Relaxed structures from a DFT study of the reaction SiH2Cl* → SiH2* + Cl* (decomposition of an adsorbed fragment; the group's Cl moves to a surface Ge atom that is bonded to its site, and its Si atom bonds to a surface Ge atom that is bonded to its site) at neighbouring atoms of two dimers in one row (Ge-SiH2Cl and Ge-Cl) on otherwise clean Ge(001)-2×1

They can include metastable forms and reference structures, such as a clean host or a free molecule. Learned potentials proposed many of the starting structures, and made any amorphous part.

A slab (Cl2Ge112H34Si), relaxed in r2SCAN+rVV10 with the first 64 atoms held:
149
Lattice="16.001 0 0 0 16.001 0 0 0 25" pbc="T T F"
H 2 0.829 6
H 6 0.829 6
H 10.001 0.829 6
H 14.001 0.829 6
H 2 3.171 6
H 6 3.171 6
H 10.001 3.171 6
H 14.001 3.171 6
H 2 4.829 6
H 6 4.829 6
H 10.001 4.829 6
H 14.001 4.829 6
H 2 7.171 6
H 6 7.171 6
H 10.001 7.171 6
H 14.001 7.171 6
H 2 8.83 6
H 6 8.83 6
H 10.001 8.83 6
H 14.001 8.83 6
H 2 11.172 6
H 6 11.172 6
H 10.001 11.172 6
H 14.001 11.172 6
H 2 12.83 6
H 6 12.83 6
H 10.001 12.83 6
H 14.001 12.83 6
H 2 15.172 6
H 6 15.172 6
H 10.001 15.172 6
H 14.001 15.172 6
Ge 2 2 7
Ge 6 2 7
Ge 10.001 2 7
Ge 14.001 2 7
Ge 2 6 7
Ge 6 6 7
Ge 10.001 6 7
Ge 14.001 6 7
Ge 2 10.001 7
Ge 6 10.001 7
Ge 10.001 10.001 7
Ge 14.001 10.001 7
Ge 2 14.001 7
Ge 6 14.001 7
Ge 10.001 14.001 7
Ge 14.001 14.001 7
Ge 0 2 8.414
Ge 4 2 8.414
Ge 8.001 2 8.414
Ge 12.001 2 8.414
Ge 0 6 8.414
Ge 4 6 8.414
Ge 8.001 6 8.414
Ge 12.001 6 8.414
Ge 0 10.001 8.414
Ge 4 10.001 8.414
Ge 8.001 10.001 8.414
Ge 12.001 10.001 8.414
Ge 0 14.001 8.414
Ge 4 14.001 8.414
Ge 8.001 14.001 8.414
Ge 12.001 14.001 8.414
Ge 4.03 0.001 9.836
Ge 12.004 0.009 9.841
Ge 4.045 3.99 9.809
Ge 7.962 3.995 9.803
Ge 12.071 3.985 9.8
Ge 15.996 3.996 9.816
Ge 4.01 8.009 9.815
Ge 7.955 8.004 9.821
Ge 12.044 8.015 9.802
Ge 15.954 8.005 9.817
Ge 4.064 11.998 9.833
Ge 7.986 12.002 9.837
Ge 12.031 11.993 9.849
Ge 15.974 11.999 9.835
Ge 15.946 15.998 9.822
Ge 7.958 0.01 9.85
Ge 2.028 4 11.149
Ge 10.024 3.972 11.074
Ge 1.975 8.006 11.149
Ge 10.016 8.082 11.108
Ge 2.027 12.001 11.148
Ge 1.974 15.993 11.145
Ge 9.984 0.019 11.222
Ge 10.001 11.993 11.206
Ge 6 3.97 11.302
Ge 14.032 3.989 11.302
Ge 5.968 8.029 11.3
Ge 13.991 8.028 11.312
Ge 14.009 11.987 11.346
Ge 13.974 15.973 11.323
Ge 6.033 11.997 11.351
Ge 5.988 15.997 11.362
Ge 10.067 6.01 12.321
Ge 1.99 1.996 12.529
Ge 2.017 6.003 12.536
Ge 1.988 10.004 12.544
Ge 1.995 13.999 12.544
Ge 9.897 2.086 12.604
Ge 9.965 9.986 12.612
Ge 9.958 14.006 12.597
Ge 5.948 6.001 12.681
Ge 14.073 5.998 12.72
Ge 5.992 2.006 12.828
Ge 14.037 1.988 12.759
Ge 6.002 9.988 12.823
Ge 13.958 9.993 12.828
Ge 6.009 13.992 12.826
Ge 13.974 13.989 12.812
Ge 8.136 6.006 13.741
Ge 11.948 6.019 13.943
Ge 0.092 1.853 14.141
Ge 11.95 1.904 14.115
Ge 3.889 2.121 14.129
Ge 3.932 5.874 14.129
Ge 0.105 6.127 14.128
Ge 0.067 9.859 14.135
Ge 3.905 10.134 14.136
Ge 3.909 13.859 14.144
Ge 0.075 14.112 14.13
Ge 8.069 9.954 14.218
Ge 11.854 10.115 14.168
Ge 11.901 13.759 14.18
Ge 8.09 14.05 14.179
Ge 8.042 1.938 14.261
Ge 0.987 3.992 14.913
Ge 11.033 3.994 14.897
Ge 3.017 8.002 14.915
Ge 0.978 11.984 14.923
Ge 10.877 15.844 14.935
Ge 3.003 15.986 14.925
Ge 11.202 7.972 15.22
Ge 8.584 4.188 15.336
Ge 8.71 7.77 15.337
Ge 8.853 12.003 15.384
Ge 3.379 3.998 15.74
Ge 0.621 7.993 15.753
Ge 3.369 11.994 15.764
Ge 0.61 15.978 15.752
Ge 8.532 15.972 15.773
Ge 11.399 11.939 15.862
Si 8.127 6.016 16.935
H 6.642 5.988 17.069
Cl 11.981 7.737 17.262
Cl 7.842 12.028 17.344
H 8.736 5.98 18.292

A slab (Cl2Ge112H34Si), relaxed in r2SCAN+rVV10 with the first 64 atoms held:
149
Lattice="16.001 0 0 0 16.001 0 0 0 25" pbc="T T F"
H 2 0.829 6
H 6 0.829 6
H 10.001 0.829 6
H 14.001 0.829 6
H 2 3.171 6
H 6 3.171 6
H 10.001 3.171 6
H 14.001 3.171 6
H 2 4.829 6
H 6 4.829 6
H 10.001 4.829 6
H 14.001 4.829 6
H 2 7.171 6
H 6 7.171 6
H 10.001 7.171 6
H 14.001 7.171 6
H 2 8.83 6
H 6 8.83 6
H 10.001 8.83 6
H 14.001 8.83 6
H 2 11.172 6
H 6 11.172 6
H 10.001 11.172 6
H 14.001 11.172 6
H 2 12.83 6
H 6 12.83 6
H 10.001 12.83 6
H 14.001 12.83 6
H 2 15.172 6
H 6 15.172 6
H 10.001 15.172 6
H 14.001 15.172 6
Ge 2 2 7
Ge 6 2 7
Ge 10.001 2 7
Ge 14.001 2 7
Ge 2 6 7
Ge 6 6 7
Ge 10.001 6 7
Ge 14.001 6 7
Ge 2 10.001 7
Ge 6 10.001 7
Ge 10.001 10.001 7
Ge 14.001 10.001 7
Ge 2 14.001 7
Ge 6 14.001 7
Ge 10.001 14.001 7
Ge 14.001 14.001 7
Ge 0 2 8.414
Ge 4 2 8.414
Ge 8.001 2 8.414
Ge 12.001 2 8.414
Ge 0 6 8.414
Ge 4 6 8.414
Ge 8.001 6 8.414
Ge 12.001 6 8.414
Ge 0 10.001 8.414
Ge 4 10.001 8.414
Ge 8.001 10.001 8.414
Ge 12.001 10.001 8.414
Ge 0 14.001 8.414
Ge 4 14.001 8.414
Ge 8.001 14.001 8.414
Ge 12.001 14.001 8.414
Ge 7.946 0.001 9.831
Ge 12.015 0.004 9.827
Ge 4.053 3.998 9.817
Ge 7.974 3.999 9.814
Ge 12.053 4 9.819
Ge 15.987 3.999 9.82
Ge 4.014 8.002 9.824
Ge 7.953 7.999 9.832
Ge 12.024 7.995 9.827
Ge 15.944 8.004 9.821
Ge 4.061 12.003 9.821
Ge 7.992 12.005 9.826
Ge 12.054 12.002 9.827
Ge 15.985 12.001 9.829
Ge 4.018 15.999 9.826
Ge 15.947 15.997 9.818
Ge 2.027 4 11.145
Ge 10.011 4.026 11.131
Ge 1.971 8.006 11.147
Ge 2.034 12.001 11.145
Ge 1.972 15.995 11.145
Ge 9.989 8.023 11.164
Ge 10.03 11.99 11.157
Ge 9.977 15.983 11.164
Ge 6.019 3.99 11.316
Ge 14.024 3.996 11.315
Ge 5.976 8.019 11.323
Ge 13.982 8.022 11.327
Ge 6.027 12.014 11.318
Ge 14.023 11.998 11.33
Ge 5.976 15.983 11.334
Ge 13.982 15.977 11.315
Ge 2.002 1.998 12.529
Ge 10.004 2.032 12.513
Ge 1.999 6.001 12.531
Ge 10.023 6.003 12.541
Ge 2 10.003 12.542
Ge 2.002 13.999 12.541
Ge 10.017 9.993 12.556
Ge 9.974 13.996 12.56
Ge 5.985 1.991 12.78
Ge 14.047 1.981 12.753
Ge 5.965 6.001 12.752
Ge 14.039 6.001 12.756
Ge 6.006 10.023 12.779
Ge 13.969 10.013 12.809
Ge 6.02 13.994 12.812
Ge 13.985 13.993 12.8
Ge 8.078 1.829 14.102
Ge 0.1 1.861 14.133
Ge 11.953 1.942 14.057
Ge 3.907 2.123 14.125
Ge 3.906 5.877 14.125
Ge 11.952 6.03 14.077
Ge 0.095 6.13 14.13
Ge 8.051 6.098 14.074
Ge 0.073 9.876 14.122
Ge 8.112 10.035 14.081
Ge 3.924 10.146 14.131
Ge 3.923 13.862 14.132
Ge 0.081 14.121 14.126
Ge 8.113 14.056 14.147
Ge 11.871 10.139 14.156
Ge 11.908 13.785 14.152
Ge 0.988 3.997 14.913
Ge 3.019 8.017 14.909
Ge 0.987 11.996 14.917
Ge 10.955 15.885 14.926
Ge 3.015 15.988 14.913
Ge 8.771 3.977 15.002
Ge 11.27 3.981 15.228
Ge 8.866 12.019 15.331
Ge 11.67 8.046 15.402
Ge 8.213 8.059 15.507
Ge 3.384 3.999 15.739
Ge 0.62 8.008 15.739
Ge 0.623 15.987 15.745
Ge 8.574 15.97 15.726
Ge 3.38 12.003 15.758
Ge 11.401 11.97 15.835
Si 10.017 7.943 17.044
Cl 11.826 3.953 17.345
Cl 7.819 11.944 17.277
H 9.99 6.666 17.798
H 10.009 9.137 17.924

A slab (Cl2Ge112H36Si), relaxed in r2SCAN+rVV10 with the first 64 atoms held:
151
Lattice="16.001 0 0 0 16.001 0 0 0 25" pbc="T T F"
H 2 0.829 6
H 6 0.829 6
H 10.001 0.829 6
H 14.001 0.829 6
H 2 3.171 6
H 6 3.171 6
H 10.001 3.171 6
H 14.001 3.171 6
H 2 4.829 6
H 6 4.829 6
H 10.001 4.829 6
H 14.001 4.829 6
H 2 7.171 6
H 6 7.171 6
H 10.001 7.171 6
H 14.001 7.171 6
H 2 8.83 6
H 6 8.83 6
H 10.001 8.83 6
H 14.001 8.83 6
H 2 11.172 6
H 6 11.172 6
H 10.001 11.172 6
H 14.001 11.172 6
H 2 12.83 6
H 6 12.83 6
H 10.001 12.83 6
H 14.001 12.83 6
H 2 15.172 6
H 6 15.172 6
H 10.001 15.172 6
H 14.001 15.172 6
Ge 2 2 7
Ge 6 2 7
Ge 10.001 2 7
Ge 14.001 2 7
Ge 2 6 7
Ge 6 6 7
Ge 10.001 6 7
Ge 14.001 6 7
Ge 2 10.001 7
Ge 6 10.001 7
Ge 10.001 10.001 7
Ge 14.001 10.001 7
Ge 2 14.001 7
Ge 6 14.001 7
Ge 10.001 14.001 7
Ge 14.001 14.001 7
Ge 0 2 8.414
Ge 4 2 8.414
Ge 8.001 2 8.414
Ge 12.001 2 8.414
Ge 0 6 8.414
Ge 4 6 8.414
Ge 8.001 6 8.414
Ge 12.001 6 8.414
Ge 0 10.001 8.414
Ge 4 10.001 8.414
Ge 8.001 10.001 8.414
Ge 12.001 10.001 8.414
Ge 0 14.001 8.414
Ge 4 14.001 8.414
Ge 8.001 14.001 8.414
Ge 12.001 14.001 8.414
Ge 4.025 0.004 9.838
Ge 7.946 0.003 9.836
Ge 11.995 0.007 9.837
Ge 15.939 0.001 9.824
Ge 4.053 3.991 9.812
Ge 7.982 3.994 9.813
Ge 12.072 3.985 9.804
Ge 15.994 3.998 9.824
Ge 4.013 8.007 9.817
Ge 7.957 8.005 9.818
Ge 12.045 8.016 9.8
Ge 15.956 8.003 9.819
Ge 4.061 11.998 9.833
Ge 7.977 12 9.829
Ge 12.024 11.992 9.844
Ge 15.975 12.001 9.832
Ge 1.969 0.001 11.147
Ge 2.034 4.003 11.149
Ge 10.04 3.957 11.1
Ge 1.978 8.003 11.15
Ge 10.014 8.042 11.1
Ge 2.024 12.004 11.149
Ge 9.961 0.022 11.195
Ge 9.989 11.978 11.194
Ge 13.964 0.005 11.324
Ge 6.014 3.972 11.304
Ge 14.03 3.995 11.316
Ge 5.974 8.016 11.302
Ge 13.992 8.008 11.313
Ge 14.004 11.995 11.335
Ge 5.987 0.012 11.36
Ge 6.031 12.001 11.35
Ge 10.112 6 12.345
Ge 1.99 2.002 12.535
Ge 2.026 6.004 12.542
Ge 1.99 10.004 12.539
Ge 1.994 14.005 12.541
Ge 9.952 14.004 12.546
Ge 9.923 2.033 12.592
Ge 9.952 9.961 12.584
Ge 5.981 5.995 12.697
Ge 6.018 2.017 12.842
Ge 14 2.003 12.792
Ge 14.049 6 12.755
Ge 5.99 9.983 12.812
Ge 13.998 9.993 12.8
Ge 6.002 14.007 12.814
Ge 14.005 14.006 12.785
Ge 8.181 5.989 13.745
Ge 11.922 5.978 13.986
Ge 0.083 1.866 14.14
Ge 3.901 2.128 14.129
Ge 11.888 2.059 14.112
Ge 3.951 5.868 14.133
Ge 0.107 6.125 14.128
Ge 0.082 9.858 14.143
Ge 11.876 10.002 14.099
Ge 3.9 10.128 14.133
Ge 3.908 13.868 14.139
Ge 11.897 13.971 14.097
Ge 0.082 14.124 14.138
Ge 8.095 14.124 14.147
Ge 8.059 9.899 14.2
Ge 8.085 1.99 14.266
Ge 0.995 3.995 14.92
Ge 3.024 7.99 14.916
Ge 0.981 11.991 14.921
Ge 3.006 15.998 14.923
Ge 10.897 0.013 14.991
Ge 11.195 4.078 15.327
Ge 11.204 7.938 15.253
Ge 8.708 12.018 15.307
Ge 8.701 4.213 15.351
Ge 8.706 7.751 15.365
Ge 11.215 11.987 15.369
Ge 3.388 3.998 15.746
Ge 8.533 0.006 15.791
Ge 0.63 7.986 15.757
Ge 3.372 11.997 15.756
Ge 0.614 15.995 15.753
H 11.793 4.108 16.741
H 11.742 12.01 16.809
Si 8.049 5.981 16.931
H 6.558 5.995 16.984
Cl 12.004 7.832 17.293
Cl 8.007 12.034 17.381
H 8.58 5.989 18.321

A slab (Cl2Ge112H34Si), relaxed in r2SCAN+rVV10 with the first 64 atoms held:
149
Lattice="16.001 0 0 0 16.001 0 0 0 25" pbc="T T F"
H 2 0.829 6
H 6 0.829 6
H 10.001 0.829 6
H 14.001 0.829 6
H 2 3.171 6
H 6 3.171 6
H 10.001 3.171 6
H 14.001 3.171 6
H 2 4.829 6
H 6 4.829 6
H 10.001 4.829 6
H 14.001 4.829 6
H 2 7.171 6
H 6 7.171 6
H 10.001 7.171 6
H 14.001 7.171 6
H 2 8.83 6
H 6 8.83 6
H 10.001 8.83 6
H 14.001 8.83 6
H 2 11.172 6
H 6 11.172 6
H 10.001 11.172 6
H 14.001 11.172 6
H 2 12.83 6
H 6 12.83 6
H 10.001 12.83 6
H 14.001 12.83 6
H 2 15.172 6
H 6 15.172 6
H 10.001 15.172 6
H 14.001 15.172 6
Ge 2 2 7
Ge 6 2 7
Ge 10.001 2 7
Ge 14.001 2 7
Ge 2 6 7
Ge 6 6 7
Ge 10.001 6 7
Ge 14.001 6 7
Ge 2 10.001 7
Ge 6 10.001 7
Ge 10.001 10.001 7
Ge 14.001 10.001 7
Ge 2 14.001 7
Ge 6 14.001 7
Ge 10.001 14.001 7
Ge 14.001 14.001 7
Ge 0 2 8.414
Ge 4 2 8.414
Ge 8.001 2 8.414
Ge 12.001 2 8.414
Ge 0 6 8.414
Ge 4 6 8.414
Ge 8.001 6 8.414
Ge 12.001 6 8.414
Ge 0 10.001 8.414
Ge 4 10.001 8.414
Ge 8.001 10.001 8.414
Ge 12.001 10.001 8.414
Ge 0 14.001 8.414
Ge 4 14.001 8.414
Ge 8.001 14.001 8.414
Ge 12.001 14.001 8.414
Ge 4.026 0.004 9.836
Ge 7.949 0.003 9.838
Ge 11.992 0.008 9.841
Ge 15.94 0.001 9.823
Ge 4.054 3.991 9.812
Ge 7.982 3.993 9.815
Ge 12.073 3.985 9.805
Ge 15.995 3.998 9.823
Ge 4.011 8.007 9.813
Ge 7.957 8.006 9.82
Ge 12.044 8.016 9.801
Ge 15.956 8.003 9.818
Ge 4.061 11.998 9.832
Ge 7.976 12 9.83
Ge 12.025 11.992 9.845
Ge 15.976 12 9.831
Ge 1.97 0.001 11.145
Ge 2.035 4.004 11.148
Ge 10.042 3.953 11.103
Ge 1.977 8.003 11.149
Ge 10.017 8.044 11.109
Ge 2.024 12.005 11.148
Ge 9.962 0.025 11.207
Ge 9.989 11.981 11.195
Ge 13.966 0.003 11.321
Ge 6.013 3.971 11.305
Ge 14.033 3.995 11.315
Ge 5.968 8.017 11.297
Ge 13.992 8.007 11.311
Ge 14.005 11.994 11.334
Ge 5.985 0.013 11.357
Ge 6.029 12.001 11.351
Ge 10.108 5.993 12.349
Ge 1.99 2.001 12.533
Ge 2.024 6.004 12.541
Ge 1.989 10.005 12.538
Ge 1.994 14.005 12.54
Ge 9.915 2.045 12.614
Ge 9.942 9.974 12.592
Ge 9.94 13.997 12.558
Ge 5.974 5.998 12.692
Ge 6.015 2.015 12.843
Ge 14.007 2.002 12.788
Ge 14.049 5.999 12.753
Ge 5.985 9.98 12.809
Ge 14 9.992 12.798
Ge 5.997 14.009 12.813
Ge 14.008 14.005 12.782
Ge 8.17 5.996 13.742
Ge 11.93 5.962 13.992
Ge 0.085 1.864 14.138
Ge 3.899 2.127 14.128
Ge 11.909 2.062 14.122
Ge 3.949 5.868 14.132
Ge 0.106 6.125 14.126
Ge 0.082 9.857 14.141
Ge 11.885 10.007 14.103
Ge 3.897 10.128 14.132
Ge 3.906 13.868 14.139
Ge 11.907 13.953 14.102
Ge 0.082 14.124 14.136
Ge 8.047 9.896 14.205
Ge 8.08 14.135 14.154
Ge 8.071 1.984 14.279
Ge 0.992 3.995 14.919
Ge 3.022 7.989 14.916
Ge 0.979 11.99 14.919
Ge 3.004 15.997 14.922
Ge 10.914 0.008 14.968
Ge 11.207 7.933 15.24
Ge 8.678 4.215 15.349
Ge 8.683 12.02 15.306
Ge 11.194 4.069 15.353
Ge 8.708 7.751 15.365
Ge 11.216 11.983 15.406
Ge 3.386 3.997 15.745
Ge 8.55 0.006 15.797
Ge 0.627 7.985 15.756
Ge 3.371 11.996 15.756
Ge 0.612 15.994 15.753
Si 8.024 5.985 16.922
H 6.533 6.015 16.951
Cl 12.01 7.838 17.279
Cl 7.931 12.031 17.362
H 8.535 5.992 18.32
